Relaxed structures from a DFT study of the Σ9 (114)[1-10] symmetric tilt grain boundary in rock-salt TaC

They can include metastable forms and reference structures, such as a clean host or a free molecule. Learned potentials proposed many of the starting structures, and made any amorphous part.

One form of the boundary (48 C and 48 Ta atoms), relaxed in r2SCAN:
96
Lattice="3.155 0 0 0 13.3856 0 0 0 25.9819" pbc="T T T"
C 2.366 5.975 0.196
Ta 2.366 12.653 0.303
Ta 0.789 7.425 0.78
C 0.789 0.718 0.887
C 2.366 8.943 1.283
Ta 2.366 2.197 1.436
C 0.789 3.737 1.802
Ta 0.789 10.427 1.895
Ta 2.366 5.203 2.306
C 2.366 11.892 2.465
C 0.789 6.706 2.829
Ta 0.789 13.364 2.973
Ta 2.366 8.218 3.352
C 2.366 1.51 3.504
Ta 0.789 3.051 3.947
C 0.789 9.682 3.933
C 2.366 4.525 4.396
Ta 2.366 11.151 4.608
Ta 0.789 6.045 4.816
C 0.789 12.668 5.362
Ta 2.366 0.938 5.494
C 2.366 7.369 5.606
Ta 0.789 8.787 5.857
C 0.789 2.386 6.062
C 0.789 11.498 6.277
Ta 2.366 3.887 6.454
Ta 2.366 10.58 7.62
C 0.789 4.805 7.797
C 0.789 9.079 8.012
Ta 0.789 2.094 8.217
C 2.366 0.676 8.468
Ta 2.366 7.63 8.58
C 0.789 5.975 8.712
Ta 0.789 12.738 9.258
Ta 2.366 4.458 9.466
C 2.366 11.218 9.678
C 0.789 2.989 10.141
Ta 0.789 9.744 10.127
C 2.366 8.203 10.57
Ta 2.366 1.525 10.722
Ta 0.789 6.672 11.101
C 0.789 0.013 11.245
C 2.366 5.2 11.609
Ta 2.366 11.896 11.768
Ta 0.789 3.734 12.179
C 0.789 10.429 12.272
Ta 2.366 8.89 12.638
C 2.366 2.251 12.79
C 0.789 7.41 13.187
Ta 0.789 0.733 13.294
Ta 2.366 5.96 13.771
C 2.366 12.668 13.878
C 0.789 4.442 14.274
Ta 0.789 11.188 14.427
C 2.366 9.649 14.793
Ta 2.366 2.958 14.886
Ta 0.789 8.182 15.297
C 0.789 1.493 15.456
C 2.366 6.68 15.82
Ta 2.366 0.021 15.964
Ta 0.789 5.168 16.343
C 0.789 11.876 16.495
C 2.366 3.704 16.924
Ta 2.366 10.335 16.938
C 0.789 8.861 17.387
Ta 0.789 2.235 17.598
Ta 2.366 7.341 17.807
C 2.366 0.718 18.353
Ta 0.789 12.448 18.485
C 0.789 6.017 18.597
Ta 2.366 4.599 18.848
C 2.366 11 19.053
C 2.366 1.888 19.268
Ta 0.789 9.498 19.445
Ta 0.789 2.805 20.611
C 2.366 8.581 20.788
C 2.366 4.307 21.003
Ta 2.366 11.291 21.208
C 0.789 12.71 21.459
Ta 0.789 5.755 21.571
C 2.366 7.411 21.703
Ta 2.366 0.648 22.249
Ta 0.789 8.928 22.457
C 0.789 2.168 22.669
Ta 2.366 3.642 23.118
C 2.366 10.396 23.132
C 0.789 5.183 23.561
Ta 0.789 11.861 23.713
Ta 2.366 6.714 24.092
C 2.366 13.373 24.236
C 0.789 8.186 24.6
Ta 0.789 1.489 24.759
Ta 2.366 9.651 25.17
C 2.366 2.956 25.263
Ta 0.789 4.496 25.628
C 0.789 11.135 25.781

One form of the boundary (44 C and 44 Ta atoms), relaxed in r2SCAN:
88
Lattice="3.155 0 0 0 13.3856 0 0 0 23.8808" pbc="T T T"
Ta 2.366 8.224 0.146
C 2.366 1.474 0.276
Ta 0.789 2.985 0.738
C 0.789 9.681 0.667
Ta 2.366 11.139 1.24
C 2.366 4.464 1.253
Ta 0.789 5.975 1.693
C 0.789 12.601 1.86
C 2.366 7.478 2.225
Ta 2.366 0.718 2.392
C 0.789 2.228 2.832
Ta 0.789 8.94 2.845
Ta 2.366 3.708 3.347
C 2.366 10.397 3.418
C 0.789 5.219 3.809
Ta 0.789 11.854 3.939
Ta 2.366 6.734 4.31
C 2.366 0.007 4.476
C 0.789 8.203 4.876
Ta 0.789 1.554 4.95
C 2.366 3.029 5.413
Ta 2.366 9.65 5.57
Ta 0.789 4.55 5.828
C 0.789 11.174 6.324
Ta 2.366 12.822 6.484
C 2.366 5.897 6.553
Ta 0.789 7.304 6.808
C 0.789 0.873 7.059
C 0.789 10.009 7.248
Ta 2.366 2.371 7.446
Ta 2.366 9.064 8.579
C 0.789 3.317 8.777
C 0.789 7.566 8.966
Ta 0.789 0.611 9.218
Ta 2.366 6.129 9.542
C 2.366 12.59 9.473
C 0.789 4.481 9.702
Ta 0.789 11.243 10.198
Ta 2.366 2.957 10.455
C 2.366 9.722 10.613
C 0.789 1.51 11.149
Ta 0.789 8.246 11.075
C 2.366 6.7 11.549
Ta 2.366 0.041 11.715
Ta 0.789 5.161 12.087
C 0.789 11.911 12.216
C 2.366 3.705 12.608
Ta 2.366 10.401 12.678
Ta 0.789 2.247 13.181
C 0.789 8.921 13.194
Ta 2.366 7.411 13.633
C 2.366 0.785 13.8
C 0.789 5.908 14.166
Ta 0.789 12.668 14.333
Ta 2.366 4.446 14.785
C 2.366 11.157 14.772
Ta 0.789 9.677 15.288
C 0.789 2.988 15.358
C 2.366 8.167 15.749
Ta 2.366 1.532 15.879
Ta 0.789 6.652 16.251
C 0.789 13.379 16.417
C 2.366 5.183 16.817
Ta 2.366 11.832 16.891
C 0.789 10.356 17.353
Ta 0.789 3.735 17.511
Ta 2.366 8.835 17.768
C 2.366 2.212 18.264
Ta 0.789 0.564 18.424
C 0.789 7.488 18.493
Ta 2.366 6.082 18.748
C 2.366 12.512 19
C 2.366 3.376 19.188
Ta 0.789 11.014 19.387
Ta 0.789 4.321 20.52
C 2.366 10.069 20.718
C 2.366 5.819 20.907
Ta 2.366 12.775 21.158
C 0.789 0.795 21.413
Ta 0.789 7.257 21.482
C 2.366 8.904 21.642
Ta 2.366 2.143 22.138
Ta 0.789 10.428 22.396
C 0.789 3.664 22.553
Ta 2.366 5.139 23.016
C 2.366 11.876 23.09
C 0.789 6.686 23.49
Ta 0.789 13.345 23.656

One form of the boundary (92 C and 92 Ta atoms), relaxed in r2SCAN:
184
Lattice="6.31 0 0 3.155 13.3856 0 0 0 24.7673" pbc="T T T"
Ta 2.366 8.5 0.058
Ta 5.521 8.5 0.059
Ta 0.789 3.348 0.396
Ta 3.944 3.349 0.396
C 3.944 9.979 0.612
C 7.099 9.979 0.612
C 2.366 4.831 0.92
C 5.521 4.831 0.92
Ta 5.521 11.464 1.135
Ta 8.676 11.464 1.135
Ta 3.944 6.324 1.508
Ta 7.099 6.324 1.508
C 3.944 12.977 1.546
C 7.099 12.977 1.546
Ta 2.366 1.118 1.95
Ta 5.521 1.118 1.95
C 2.366 7.735 2.188
C 5.521 7.735 2.188
C 0.789 2.681 2.42
C 3.944 2.681 2.421
Ta 3.944 9.195 2.748
Ta 7.099 9.195 2.748
Ta 2.366 4.136 2.908
Ta 5.521 4.136 2.908
C 5.521 10.759 3.271
C 8.676 10.759 3.271
Ta 3.944 12.401 3.635
Ta 7.099 12.401 3.635
C 2.366 0.443 4.22
C 5.521 0.443 4.22
Ta 0.789 1.872 4.342
Ta 3.944 1.872 4.342
Ta 2.366 6.996 4.333
Ta 5.521 6.995 4.333
C 2.366 9.681 4.306
C 5.521 9.681 4.306
C 3.944 5.456 4.666
C 7.099 5.456 4.666
Ta 2.366 4.181 5.726
Ta 5.521 4.181 5.726
Ta 3.944 9.476 5.92
Ta 7.099 9.476 5.921
C 3.944 11.7 5.927
C 7.099 11.699 5.927
C 0.789 2.67 6.264
C 3.944 2.67 6.264
C 2.366 7.872 6.382
C 5.521 7.872 6.382
C 3.944 12.915 6.674
C 7.099 12.915 6.674
Ta 2.366 1.178 6.828
Ta 5.521 1.178 6.828
Ta 3.944 6.396 6.999
Ta 7.099 6.396 6.998
Ta 5.521 11.544 7.576
Ta 8.676 11.544 7.576
C 2.366 4.924 7.695
C 5.521 4.924 7.695
C 3.944 10.049 8.092
C 7.099 10.049 8.092
Ta 3.944 3.402 8.272
Ta 7.099 3.402 8.272
Ta 2.366 8.58 8.529
Ta 5.521 8.58 8.529
C 2.366 1.921 8.795
C 5.521 1.921 8.795
C 3.944 7.116 9.123
C 7.099 7.116 9.123
Ta 0.789 0.398 9.264
Ta 3.944 0.398 9.264
Ta 2.366 5.643 9.734
Ta 5.521 5.643 9.734
C 5.521 12.309 9.706
C 8.676 12.309 9.706
Ta 3.944 10.828 10.126
Ta 7.099 10.828 10.126
C 3.944 4.173 10.362
C 7.099 4.173 10.362
C 2.366 9.306 10.658
C 5.521 9.306 10.658
Ta 2.366 2.635 10.799
Ta 5.521 2.635 10.799
Ta 3.944 7.844 11.283
Ta 7.099 7.844 11.283
C 0.789 1.17 11.352
C 3.944 1.17 11.352
C 2.366 6.364 11.841
C 5.521 6.364 11.841
Ta 5.521 13.061 11.867
Ta 8.676 13.061 11.867
C 3.944 11.522 12.251
C 7.099 11.522 12.251
Ta 3.944 4.886 12.442
Ta 7.099 4.886 12.442
Ta 2.366 10.037 12.78
Ta 5.521 10.037 12.78
C 2.366 3.407 12.996
C 5.521 3.407 12.996
C 3.944 8.555 13.304
C 7.099 8.555 13.304
Ta 0.789 1.922 13.518
Ta 3.944 1.922 13.519
C 2.366 0.409 13.93
C 5.521 0.409 13.93
Ta 2.366 7.061 13.891
Ta 5.521 7.061 13.891
Ta 3.944 12.267 14.334
Ta 7.099 12.267 14.334
C 3.944 5.65 14.572
C 7.099 5.65 14.572
C 5.521 10.705 14.804
C 8.676 10.705 14.804
Ta 2.366 4.191 15.132
Ta 5.521 4.191 15.132
Ta 3.944 9.249 15.292
Ta 7.099 9.249 15.292
C 0.789 2.627 15.655
C 3.944 2.627 15.655
Ta 2.366 0.984 16.019
Ta 5.521 0.984 16.019
C 3.944 12.943 16.604
C 7.099 12.943 16.604
C 3.944 3.704 16.69
C 7.099 3.705 16.69
Ta 3.944 6.39 16.717
Ta 7.099 6.39 16.717
Ta 5.521 11.513 16.726
Ta 8.676 11.513 16.726
C 2.366 7.929 17.05
C 5.521 7.929 17.05
Ta 3.944 9.205 18.11
Ta 7.099 9.205 18.11
C 2.366 1.686 18.311
C 5.521 1.686 18.31
Ta 2.366 3.91 18.304
Ta 5.521 3.91 18.304
C 5.521 10.715 18.647
C 8.676 10.715 18.647
C 3.944 5.514 18.766
C 7.099 5.514 18.766
C 2.366 0.47 19.057
C 5.521 0.47 19.058
Ta 3.944 12.208 19.211
Ta 7.099 12.208 19.211
Ta 2.366 6.989 19.382
Ta 5.521 6.989 19.382
Ta 0.789 1.842 19.959
Ta 3.944 1.842 19.959
C 3.944 8.462 20.079
C 7.099 8.462 20.079
C 2.366 3.336 20.476
C 5.521 3.336 20.476
Ta 2.366 9.983 20.656
Ta 5.521 9.983 20.656
Ta 3.944 4.806 20.913
Ta 7.099 4.806 20.913
C 3.944 11.465 21.178
C 7.099 11.465 21.178
C 2.366 6.27 21.507
C 5.521 6.27 21.507
Ta 5.521 12.987 21.648
Ta 8.676 12.987 21.648
C 0.789 1.077 22.089
C 3.944 1.077 22.089
Ta 3.944 7.742 22.118
Ta 7.099 7.742 22.118
Ta 2.366 2.558 22.509
Ta 5.521 2.558 22.51
C 2.366 9.213 22.745
C 5.521 9.213 22.745
C 3.944 4.08 23.042
C 7.099 4.08 23.042
Ta 3.944 10.75 23.182
Ta 7.099 10.75 23.182
Ta 2.366 5.542 23.667
Ta 5.521 5.542 23.667
C 5.521 12.215 23.736
C 8.676 12.215 23.736
C 3.944 7.022 24.224
C 7.099 7.022 24.224
Ta 0.789 0.324 24.25
Ta 3.944 0.324 24.25
C 2.366 1.863 24.635
C 5.521 1.863 24.635

One form of the boundary (46 C and 46 Ta atoms), relaxed in r2SCAN:
92
Lattice="3.155 0 0 0 13.3856 0 0 0 24.9749" pbc="T T T"
C 2.366 1.205 0.149
Ta 2.366 7.84 0.226
Ta 0.789 2.671 0.699
C 0.789 9.318 0.831
C 2.366 4.165 1.165
Ta 2.366 10.798 1.402
Ta 0.789 5.643 1.773
C 0.789 12.297 1.831
Ta 2.366 0.43 2.245
C 2.366 7.138 2.361
C 0.789 1.934 2.743
Ta 0.789 8.642 2.932
Ta 2.366 3.426 3.271
C 2.366 10.087 3.525
C 0.789 4.926 3.831
Ta 0.789 11.661 3.883
C 2.366 13.057 4.432
Ta 2.366 6.41 4.467
Ta 0.789 1.132 4.722
C 0.789 7.836 5.116
C 2.366 2.641 5.295
Ta 2.366 9.271 5.582
Ta 0.789 4.081 5.766
C 2.366 5.598 6.493
Ta 2.366 1.816 7.227
C 0.789 9.748 7.174
Ta 0.789 7.009 7.281
C 0.789 0.379 7.382
C 2.366 5.483 7.942
Ta 2.366 12.389 8.113
C 0.789 10.781 8.253
Ta 0.789 4.01 8.755
Ta 2.366 9.233 8.784
C 2.366 2.562 9.196
C 0.789 7.767 9.404
Ta 0.789 1.087 9.663
Ta 2.366 6.308 10.025
C 2.366 12.949 10.106
Ta 0.789 11.426 10.551
C 0.789 4.826 10.679
C 2.366 9.945 10.991
Ta 2.366 3.312 11.229
Ta 0.789 8.489 11.576
C 0.789 1.831 11.755
Ta 2.366 0.298 12.142
C 2.366 7.018 12.138
C 0.789 12.181 12.637
Ta 0.789 5.546 12.713
Ta 2.366 10.715 13.187
C 2.366 4.068 13.318
C 0.789 9.221 13.652
Ta 0.789 2.588 13.889
C 2.366 1.089 14.319
Ta 2.366 7.743 14.261
Ta 0.789 12.956 14.732
C 0.789 6.247 14.848
C 2.366 11.451 15.23
Ta 2.366 4.743 15.419
Ta 0.789 9.959 15.759
C 0.789 3.299 16.012
C 2.366 8.46 16.318
Ta 2.366 1.724 16.371
C 0.789 0.329 16.919
Ta 0.789 6.976 16.955
Ta 2.366 12.254 17.21
C 2.366 5.55 17.603
C 0.789 10.744 17.783
Ta 0.789 4.115 18.069
Ta 2.366 9.305 18.253
C 0.789 7.788 18.981
C 2.366 3.637 19.662
Ta 0.789 11.569 19.715
Ta 2.366 6.376 19.768
C 2.366 13.006 19.869
C 0.789 7.903 20.429
Ta 0.789 0.996 20.6
C 2.366 2.605 20.74
Ta 2.366 9.375 21.243
Ta 0.789 4.153 21.271
C 0.789 10.824 21.683
C 2.366 5.619 21.891
Ta 2.366 12.299 22.151
Ta 0.789 7.078 22.512
C 0.789 0.436 22.593
Ta 2.366 1.959 23.038
C 2.366 8.56 23.167
C 0.789 3.44 23.479
Ta 0.789 10.073 23.716
Ta 2.366 4.897 24.063
C 2.366 11.555 24.243
C 0.789 6.368 24.626
Ta 0.789 13.088 24.629

One form of the boundary (50 C and 50 Ta atoms), relaxed in r2SCAN:
100
Lattice="3.155 0 0 0 13.3856 0 0 0 26.9106" pbc="T T T"
C 2.366 4.029 0.106
C 0.789 12.224 0.488
Ta 0.789 5.544 0.569
Ta 2.366 0.31 1.098
C 2.366 7.007 1.097
Ta 0.789 8.467 1.633
C 0.789 1.808 1.662
C 2.366 10.01 2.026
Ta 2.366 3.306 2.217
Ta 0.789 11.517 2.566
C 0.789 4.772 2.755
C 2.366 12.998 3.123
Ta 2.366 6.244 3.267
Ta 0.789 1.108 3.718
C 0.789 7.754 3.699
Ta 2.366 9.284 4.089
C 2.366 2.537 4.341
C 0.789 10.83 4.6
Ta 0.789 3.992 4.93
Ta 2.366 12.281 5.087
C 2.366 5.542 5.446
Ta 0.789 7.163 5.764
C 2.366 8.595 6.361
Ta 2.366 1.798 6.5
C 2.366 4.448 6.485
Ta 0.789 10.012 6.514
C 0.789 0.24 6.828
Ta 2.366 12.353 7.886
Ta 0.789 4.265 8.099
C 0.789 6.469 8.121
C 0.789 10.824 8.425
C 2.366 2.679 8.574
C 0.789 7.698 8.795
Ta 2.366 9.338 9.014
Ta 0.789 1.198 9.181
Ta 2.366 6.349 9.808
C 2.366 13.097 9.835
C 0.789 4.865 10.303
Ta 0.789 11.594 10.425
Ta 2.366 3.396 10.711
C 2.366 10.098 10.965
C 0.789 1.93 11.285
Ta 0.789 8.588 11.509
Ta 2.366 0.441 11.873
C 2.366 7.103 11.923
Ta 0.789 5.629 12.364
C 0.789 12.339 12.485
C 2.366 4.139 12.895
Ta 2.366 10.822 12.988
Ta 0.789 2.654 13.414
C 0.789 9.357 13.562
C 2.366 1.161 13.943
Ta 2.366 7.842 14.025
C 0.789 6.379 14.552
Ta 0.789 13.075 14.553
Ta 2.366 4.919 15.088
C 2.366 11.578 15.117
C 0.789 3.375 15.481
Ta 0.789 10.08 15.672
Ta 2.366 1.868 16.021
C 2.366 8.614 16.21
C 0.789 0.388 16.578
Ta 0.789 7.142 16.722
C 2.366 5.632 17.154
Ta 2.366 12.277 17.173
Ta 0.789 4.101 17.545
C 0.789 10.849 17.796
C 2.366 2.556 18.055
Ta 2.366 9.394 18.385
Ta 0.789 1.104 18.542
C 0.789 7.844 18.901
Ta 2.366 6.223 19.22
C 0.789 4.79 19.816
C 0.789 8.938 19.94
Ta 2.366 3.374 19.969
Ta 0.789 11.588 19.955
C 2.366 13.146 20.283
Ta 0.789 1.033 21.342
C 2.366 6.917 21.577
Ta 2.366 9.12 21.555
C 2.366 2.562 21.881
C 0.789 10.707 22.029
C 2.366 5.688 22.251
Ta 0.789 4.048 22.47
Ta 2.366 12.188 22.636
C 0.789 0.289 23.29
Ta 0.789 7.037 23.263
C 2.366 8.521 23.759
Ta 2.366 1.792 23.881
Ta 0.789 9.99 24.167
C 0.789 3.287 24.42
C 2.366 11.456 24.74
Ta 2.366 4.797 24.965
Ta 0.789 12.945 25.329
C 0.789 6.282 25.378
Ta 2.366 7.756 25.82
C 2.366 1.047 25.94
Ta 0.789 2.563 26.443
C 0.789 9.246 26.351
Ta 2.366 10.731 26.87

The cleaved cell (48 C and 48 Ta atoms, net moment 0.2 μB), relaxed in r2SCAN:
96
Lattice="3.155 0 0 0 13.3856 0 0 0 38.9819" pbc="T T F"
Ta 2.367 10.327 6.896
C 0.789 8.951 7.099
Ta 0.789 2.182 7.412
C 2.367 0.784 7.612
Ta 2.367 7.497 7.855
C 0.789 5.967 8.111
Ta 0.789 12.757 8.294
Ta 2.367 4.622 8.74
C 2.367 11.186 8.759
C 0.789 3.006 9.261
Ta 0.789 9.705 9.341
C 2.367 8.197 9.795
Ta 2.367 1.499 9.873
C 0.789 0.01 10.343
Ta 0.789 6.72 10.363
C 2.367 5.206 10.814
Ta 2.367 11.904 10.838
Ta 0.789 3.702 11.328
C 0.789 10.448 11.418
C 2.367 2.248 11.946
Ta 2.367 8.926 11.854
Ta 0.789 0.744 12.434
C 0.789 7.441 12.418
Ta 2.367 5.948 12.952
C 2.367 12.671 13.007
C 0.789 4.442 13.457
Ta 0.789 11.21 13.572
C 2.367 9.665 13.968
Ta 2.367 2.966 14.054
Ta 0.789 8.186 14.495
C 0.789 1.499 14.605
C 2.367 6.691 15.004
Ta 2.367 0.033 15.116
Ta 0.789 5.183 15.536
C 0.789 11.891 15.64
C 2.367 3.71 16.088
Ta 2.367 10.353 16.099
C 0.789 8.883 16.571
Ta 0.789 2.242 16.759
Ta 2.367 7.361 17.001
C 2.367 0.735 17.533
Ta 0.789 12.475 17.634
C 0.789 6.026 17.779
Ta 2.367 4.606 18.019
C 2.367 11.022 18.21
C 2.367 1.907 18.448
Ta 0.789 9.522 18.612
Ta 0.789 2.837 19.781
C 2.367 8.577 19.935
C 2.367 4.339 20.183
Ta 2.367 11.325 20.356
C 0.789 12.743 20.589
Ta 0.789 5.774 20.75
C 2.367 7.424 20.866
Ta 2.367 0.681 21.377
Ta 0.789 8.951 21.615
C 0.789 2.199 21.829
Ta 2.367 3.67 22.299
C 2.367 10.413 22.282
C 0.789 5.201 22.755
Ta 0.789 11.894 22.83
Ta 2.367 6.721 23.293
C 2.367 0.017 23.378
C 0.789 8.2 23.752
Ta 0.789 1.508 23.897
Ta 2.367 9.659 24.32
C 2.367 2.977 24.435
Ta 0.789 4.509 24.862
C 0.789 11.146 24.894
C 2.367 5.975 25.396
Ta 2.367 12.639 25.427
Ta 0.789 7.445 25.909
C 0.789 0.747 25.997
C 2.367 8.943 26.427
Ta 2.367 2.246 26.573
C 0.789 3.772 27.004
Ta 0.789 10.423 27.007
C 2.367 11.907 27.497
Ta 2.367 5.249 27.58
Ta 0.789 0.014 28.024
C 0.789 6.727 28.064
Ta 2.367 8.205 28.494
C 2.367 1.467 28.634
C 0.789 9.71 29.04
Ta 0.789 2.943 29.063
C 2.367 4.486 29.642
Ta 2.367 11.238 29.566
Ta 0.789 6.059 30.337
Ta 2.367 0.773 30.62
C 2.367 7.605 30.759
Ta 0.789 9.032 30.986
C 0.789 12.405 30.959
C 0.789 2.111 31.205
C 0.789 11.122 31.347
Ta 2.367 3.764 31.581
C 0.789 4.99 32.086

The cleaved cell (48 C and 48 Ta atoms), relaxed in r2SCAN:
96
Lattice="3.155 0 0 0 13.3856 0 0 0 38.9819" pbc="T T F"
Ta 2.367 10.311 7.191
C 0.789 4.439 7.339
C 0.789 8.881 7.4
Ta 0.789 2.327 7.705
C 0.789 5.728 7.703
C 2.367 0.883 7.891
Ta 2.367 7.466 8.071
Ta 0.789 12.814 8.547
C 2.367 11.203 9.027
Ta 2.367 4.567 9.122
C 0.789 3.039 9.638
Ta 0.789 9.687 9.611
C 2.367 8.181 10.061
Ta 2.367 1.537 10.157
C 0.789 0.029 10.611
Ta 0.789 6.7 10.64
Ta 2.367 11.906 11.099
C 2.367 5.225 11.185
Ta 0.789 3.74 11.674
C 0.789 10.46 11.688
Ta 2.367 8.95 12.115
C 2.367 2.26 12.248
Ta 0.789 0.741 12.723
C 0.789 7.449 12.685
Ta 2.367 5.955 13.247
C 2.367 12.677 13.285
C 0.789 4.455 13.784
Ta 0.789 11.221 13.851
C 2.367 9.671 14.246
Ta 2.367 2.972 14.374
Ta 0.789 8.197 14.793
C 0.789 1.505 14.902
C 2.367 6.71 15.306
Ta 2.367 0.037 15.406
Ta 0.789 5.205 15.844
C 0.789 11.897 15.922
C 2.367 3.721 16.396
Ta 2.367 10.368 16.381
C 0.789 8.895 16.854
Ta 0.789 2.245 17.063
Ta 2.367 7.375 17.309
C 2.367 0.742 17.836
Ta 0.789 12.486 17.916
C 0.789 6.044 18.087
Ta 2.367 4.621 18.324
C 2.367 11.037 18.499
C 2.367 1.916 18.747
Ta 0.789 9.533 18.9
Ta 0.789 2.84 20.082
C 2.367 8.609 20.235
C 2.367 4.344 20.483
Ta 2.367 11.314 20.658
C 0.789 12.737 20.895
Ta 0.789 5.793 21.066
C 2.367 7.435 21.145
Ta 2.367 0.682 21.673
Ta 0.789 8.938 21.919
C 0.789 2.202 22.128
Ta 2.367 3.675 22.6
C 2.367 10.414 22.585
C 0.789 5.204 23.06
Ta 0.789 11.898 23.137
Ta 2.367 6.73 23.576
C 2.367 0.017 23.676
C 0.789 8.198 24.08
Ta 0.789 1.504 24.189
Ta 2.367 9.665 24.608
C 2.367 2.978 24.736
Ta 0.789 4.528 25.131
C 0.789 11.147 25.198
C 2.367 5.985 25.697
Ta 2.367 12.647 25.735
C 0.789 0.756 26.297
Ta 0.789 7.434 26.259
C 2.367 8.953 26.734
Ta 2.367 2.258 26.867
C 0.789 3.767 27.294
Ta 0.789 10.433 27.308
C 2.367 11.918 27.797
Ta 2.367 5.213 27.883
Ta 0.789 0.007 28.342
C 0.789 6.722 28.371
Ta 2.367 8.23 28.825
C 2.367 1.488 28.921
C 0.789 9.732 29.344
Ta 0.789 2.995 29.371
Ta 2.367 11.26 29.86
C 2.367 4.51 29.955
Ta 0.789 6.121 30.435
Ta 2.367 0.773 30.911
C 2.367 7.576 31.091
Ta 0.789 9.02 31.277
C 0.789 12.421 31.279
C 0.789 2.188 31.582
C 0.789 11.132 31.643
Ta 2.367 3.618 31.791
